Relaxed structures: Si0.25Ge0.71875Sn0.03125/Si on Si(110)

Each layer is strained to the substrate's lattice, and an alloy is one quasirandom cell.

Bulk Si0.25Ge0.71875Sn0.03125, strained in its (110) plane (23 Ge, 8 Si and 1 Sn atoms), relaxed in r2SCAN+rVV10:
32
Lattice="7.682 0 0 0 10.864 0 0 0 8.0887" pbc="T T T"
Ge 1.93 4.101 1.015
Ge 5.746 4.06 0.984
Ge 3.855 5.477 1.007
Ge 7.661 5.49 1.035
Ge 5.762 9.417 1.014
Si 1.922 9.477 1.012
Ge 3.832 10.85 1.01
Ge 0.012 10.85 1.007
Ge 7.68 1.402 2.94
Ge 3.849 1.32 3.036
Ge 1.942 2.765 3.026
Ge 5.745 2.769 3.019
Ge 1.909 8.133 3
Ge 3.871 6.751 3.051
Si 7.652 6.777 3.061
Si 5.769 8.132 3.055
Si 7.674 5.481 5.033
Sn 7.644 0.016 5.062
Ge 1.914 4.112 5.051
Ge 5.767 4.08 5.079
Si 3.847 5.455 5.059
Ge 1.997 9.412 5.053
Si 5.681 9.359 5.054
Ge 3.881 10.847 5.057
Ge 7.657 6.778 7.048
Ge 3.872 1.345 7.075
Ge 1.936 2.774 7.084
Si 5.75 2.767 7.089
Ge 3.864 6.758 7.06
Si 5.747 8.149 7.058
Ge 1.933 8.159 7.11
Ge 7.656 1.426 7.173

A superlattice of the two layers (46 Ge, 80 Si and 2 Sn atoms), relaxed in r2SCAN:
128
Lattice="7.682 0 0 0 10.864 0 0 0 31.5414" pbc="T T T"
Ge 0.022 10.861 0.941
Ge 1.924 4.066 0.973
Ge 5.757 4.059 0.958
Ge 3.846 5.483 0.954
Ge 7.675 5.5 1.032
Ge 5.765 9.43 1.045
Si 1.919 9.456 1
Ge 3.822 10.856 0.996
Ge 0 1.409 2.894
Ge 3.848 1.321 3.028
Ge 1.945 2.773 3.016
Ge 5.742 2.782 3.007
Ge 3.871 6.727 3.032
Ge 1.912 8.124 2.997
Si 7.654 6.768 3.069
Si 5.768 8.123 3.065
Sn 7.641 0.02 5.029
Ge 1.914 4.11 5.048
Si 7.673 5.478 5.039
Ge 1.997 9.411 5.045
Ge 5.767 4.075 5.081
Si 3.848 5.451 5.055
Si 5.681 9.352 5.058
Ge 3.883 10.846 5.05
Ge 3.872 1.341 7.073
Ge 1.936 2.769 7.081
Si 5.75 2.762 7.091
Ge 3.864 6.757 7.058
Ge 7.656 6.776 7.052
Si 5.748 8.149 7.062
Ge 1.931 8.161 7.107
Ge 7.655 1.416 7.162
Ge 1.931 4.093 9.107
Ge 5.745 4.053 9.078
Ge 3.855 5.475 9.1
Ge 7.661 5.484 9.125
Ge 5.762 9.417 9.105
Si 1.922 9.476 9.099
Ge 0.012 10.849 9.099
Ge 3.831 10.849 9.1
Ge -0.001 1.39 11.049
Ge 3.849 1.314 11.131
Ge 1.942 2.762 11.125
Ge 5.746 2.763 11.117
Ge 3.871 6.752 11.147
Si 7.652 6.777 11.146
Ge 1.907 8.137 11.089
Si 5.771 8.134 11.144
Ge 1.913 4.114 13.149
Si 7.671 5.486 13.118
Si 5.682 9.348 13.148
Sn 7.642 0.021 13.194
Ge 5.768 4.079 13.174
Si 3.85 5.457 13.158
Ge 1.996 9.404 13.152
Ge 3.883 10.845 13.157
Ge 7.649 6.756 15.148
Ge 3.876 1.347 15.178
Ge 1.942 2.791 15.196
Si 5.744 2.798 15.207
Ge 3.872 6.718 15.192
Ge 1.937 8.138 15.202
Si 5.742 8.156 15.161
Ge 7.651 1.437 15.32
Si 7.671 5.422 17.14
Si 1.922 9.528 17.147
Si 5.759 9.496 17.107
Si 3.85 10.857 17.147
Si 1.928 4.107 17.176
Si 5.75 4.08 17.163
Si 3.849 5.426 17.19
Si 7.672 10.853 17.195
Si 7.68 6.798 19.047
Si 5.764 8.155 19.045
Si 3.842 1.357 19.061
Si 7.68 1.351 19.095
Si 1.917 2.708 19.063
Si 5.763 2.704 19.067
Si 3.842 6.813 19.072
Si 1.917 8.157 19.058
Si 0.001 -0.001 21.005
Si 3.84 0 20.981
Si 1.921 4.075 20.978
Si 5.761 4.078 20.976
Si 0 5.435 20.97
Si 3.84 5.436 20.979
Si 1.919 9.508 20.985
Si 5.762 9.51 20.973
Si -0.001 1.364 22.909
Si 3.841 1.36 22.899
Si 1.921 2.72 22.9
Si 5.761 2.72 22.898
Si 0 6.791 22.896
Si 3.841 6.791 22.899
Si 1.921 8.147 22.902
Si 5.761 8.149 22.894
Si -0.001 0.001 24.818
Si 3.842 0.001 24.819
Si 1.921 4.08 24.817
Si 5.761 4.079 24.816
Si -0.001 5.436 24.82
Si 3.841 5.435 24.817
Si 1.92 9.506 24.823
Si 5.762 9.505 24.819
Si 3.842 1.364 26.736
Si 7.681 1.367 26.725
Si 1.921 2.72 26.733
Si 5.761 2.723 26.735
Si 0 6.789 26.747
Si 3.842 6.789 26.737
Si 1.921 8.145 26.743
Si 5.761 8.147 26.744
Si 0.001 10.862 28.625
Si 3.84 0.001 28.652
Si 1.922 4.075 28.655
Si 5.761 4.077 28.659
Si 0.003 5.429 28.671
Si 3.839 5.431 28.656
Si 1.92 9.515 28.654
Si 5.763 9.516 28.66
Si 0.004 1.351 30.527
Si 3.837 6.829 30.542
Si 3.838 1.356 30.568
Si 1.917 2.699 30.557
Si 5.766 2.686 30.553
Si 0.005 6.812 30.575
Si 5.766 8.143 30.568
Si 1.917 8.166 30.579
